Relaxed surfaces of RhPtGe4 (P4/mmm)

Miller indices refer to the conventional cell with roughly a = 4.2 Å, c = 5.9 Å. A slab's termination, or an adsorbate's site, needn't be the most stable one. Unless it was free, the lattice is the bulk crystal's, which may come from another functional.

A (101) slab (20 Ge, 5 Pt and 5 Rh atoms), relaxed in r2SCAN:
30
Lattice="4.1856 0 0 0 7.3014 0 0 0 29.8182" pbc="T T F"
Ge 2.093 3.715 7.292
Ge 0 7.298 7.261
Pt 2.093 1.251 8.09
Rh 0 4.901 8.079
Ge 0 2.509 8.912
Ge 2.093 6.099 8.869
Ge 0 4.897 10.567
Ge 2.093 1.322 10.651
Rh 0 2.514 11.47
Pt 2.093 6.16 11.46
Ge 2.093 3.707 12.311
Ge 0 0.115 12.36
Ge 0 2.496 14.026
Ge 2.093 6.215 14.063
Rh 0 0.103 14.909
Pt 2.093 3.754 14.909
Ge 2.093 1.293 15.755
Ge 0 5.011 15.793
Ge 0 0.092 17.458
Ge 2.093 3.8 17.507
Rh 0 4.994 18.348
Pt 2.093 1.347 18.358
Ge 2.093 6.185 19.168
Ge 0 2.611 19.251
Ge 2.093 1.409 20.949
Ge 0 4.999 20.907
Rh 0 2.607 21.739
Pt 2.093 6.256 21.729
Ge 2.093 3.793 22.526
Ge 0 0.21 22.557

A (100) slab (32 Ge, 8 Pt and 8 Rh atoms), relaxed in r2SCAN:
48
Lattice="4.1856 0 0 0 11.9651 0 0 0 31.0824" pbc="T T F"
Ge 2.093 4.584 7.361
Rh 0 5.983 7.43
Ge 2.093 7.381 7.361
Ge 0 1.322 9.156
Ge 0 10.643 9.156
Pt 2.093 2.853 9.257
Ge 0 4.443 9.314
Ge 0 7.522 9.314
Pt 2.093 9.112 9.257
Ge 2.093 1.418 11.341
Ge 2.093 4.509 11.336
Rh 0 5.983 11.342
Ge 2.093 7.456 11.336
Ge 2.093 10.547 11.341
Rh 0 0 11.432
Pt 2.093 2.996 13.434
Pt 2.093 8.969 13.434
Ge 0 1.463 13.457
Ge 0 4.534 13.451
Ge 0 7.431 13.451
Ge 0 10.502 13.457
Rh 0 0 15.54
Ge 2.093 1.462 15.544
Ge 2.093 4.521 15.538
Rh 0 5.983 15.543
Ge 2.093 7.444 15.538
Ge 2.093 10.504 15.544
Ge 0 1.448 17.631
Pt 2.093 2.987 17.649
Ge 0 4.519 17.626
Ge 0 7.446 17.626
Pt 2.093 8.978 17.649
Ge 0 10.517 17.631
Rh 0 0 19.74
Ge 2.093 1.474 19.747
Ge 2.093 4.565 19.742
Rh 0 5.983 19.651
Ge 2.093 7.401 19.742
Ge 2.093 10.491 19.747
Ge 0 1.54 21.769
Pt 2.093 3.129 21.825
Pt 2.093 8.836 21.825
Ge 0 10.425 21.769
Ge 0 4.661 21.927
Ge 0 7.304 21.927
Rh 0 0 23.652
Ge 2.093 1.399 23.721
Ge 2.093 10.566 23.721

A (201) slab (24 Ge, 6 Pt and 6 Rh atoms), relaxed in r2SCAN with the first 14 atoms held:
36
Lattice="4.1856 0 0 0 12.6761 0 0 0 26.1925" pbc="T T F"
Ge 2.093 2.89 11.121
Ge 0 9.228 11.121
Rh 0 4.265 11.602
Ge 2.093 5.639 12.082
Ge 0 11.978 12.082
Pt 2.093 0.75 12.589
Ge 0 2.199 13.096
Ge 2.093 8.537 13.096
Rh 0 9.912 13.577
Ge 0 4.948 14.058
Ge 2.093 11.286 14.058
Pt 2.093 6.397 14.565
Ge 2.093 1.508 15.072
Ge 0 7.846 15.072
Ge 2.093 4.406 7.349
Rh 0 5.782 7.808
Ge 2.093 7.258 8.095
Ge 0 0.706 8.263
Pt 2.093 2.19 8.688
Ge 2.093 9.851 9.039
Ge 0 3.657 9.114
Rh 0 11.248 9.627
Ge 0 6.377 10.131
Ge 2.093 12.658 10.08
Pt 2.093 7.764 10.687
Rh 0 2.882 15.492
Ge 2.093 4.184 15.963
Ge 0 10.605 16.047
Pt 2.093 12.118 16.57
Ge 0 0.884 17.126
Ge 2.093 7.114 17.068
Rh 0 8.49 17.469
Ge 2.093 9.899 17.877
Ge 0 3.387 18.112
Pt 2.093 4.873 18.306
Ge 0 6.337 18.82

A (102) slab (40 Ge, 10 Pt and 10 Rh atoms), relaxed in r2SCAN:
60
Lattice="8.3712 0 0 0 10.2892 0 0 0 26.5084" pbc="T T F"
Ge 6.278 2.901 7.422
Ge 2.093 3.129 7.37
Pt 2.093 0.712 7.673
Ge 4.427 1.086 8.371
Ge 8.13 1.086 8.371
Rh 4.222 3.784 8.44
Rh 8.335 3.784 8.44
Ge 0.013 6.252 8.411
Ge 4.172 6.252 8.411
Ge 6.278 9.712 9.459
Ge 2.093 4.554 9.627
Ge 6.278 4.624 9.634
Pt 2.093 7.113 9.632
Pt 6.278 7.184 9.598
Ge 2.093 9.64 9.688
Ge 4.19 2.698 10.673
Ge 8.367 2.698 10.673
Rh 4.218 0.174 10.855
Rh 8.339 0.174 10.855
Ge 4.199 7.947 10.902
Ge 8.358 7.947 10.902
Ge 2.093 0.947 12.028
Ge 6.278 0.971 12.044
Pt 2.093 3.533 11.974
Pt 6.278 3.563 11.978
Ge 2.093 6.174 12.045
Ge 6.278 6.183 12.04
Ge 4.194 9.53 13.219
Ge 8.362 9.53 13.219
Ge 0.009 4.384 13.29
Ge 4.177 4.384 13.29
Rh 0 6.957 13.254
Rh 4.186 6.957 13.254
Pt 2.093 0.062 14.53
Pt 6.278 0.092 14.534
Ge 2.093 2.654 14.464
Ge 6.278 2.677 14.48
Ge 2.093 7.731 14.468
Ge 6.278 7.74 14.464
Ge 0.013 5.967 15.606
Ge 4.173 5.967 15.606
Rh 0.032 3.451 15.653
Rh 4.153 3.451 15.653
Ge 0.004 0.927 15.835
Ge 4.181 0.927 15.835
Ge 6.278 4.274 16.821
Pt 2.093 6.73 16.911
Pt 6.278 6.801 16.876
Ge 2.093 9.29 16.875
Ge 6.278 9.36 16.882
Ge 2.093 4.202 17.049
Ge 0.241 2.539 18.137
Ge 3.944 2.539 18.137
Ge 4.199 7.662 18.098
Ge 8.358 7.662 18.098
Rh 0.036 10.13 18.068
Rh 4.149 10.13 18.068
Pt 6.278 2.913 18.836
Ge 6.278 0.496 19.138
Ge 2.093 0.724 19.086
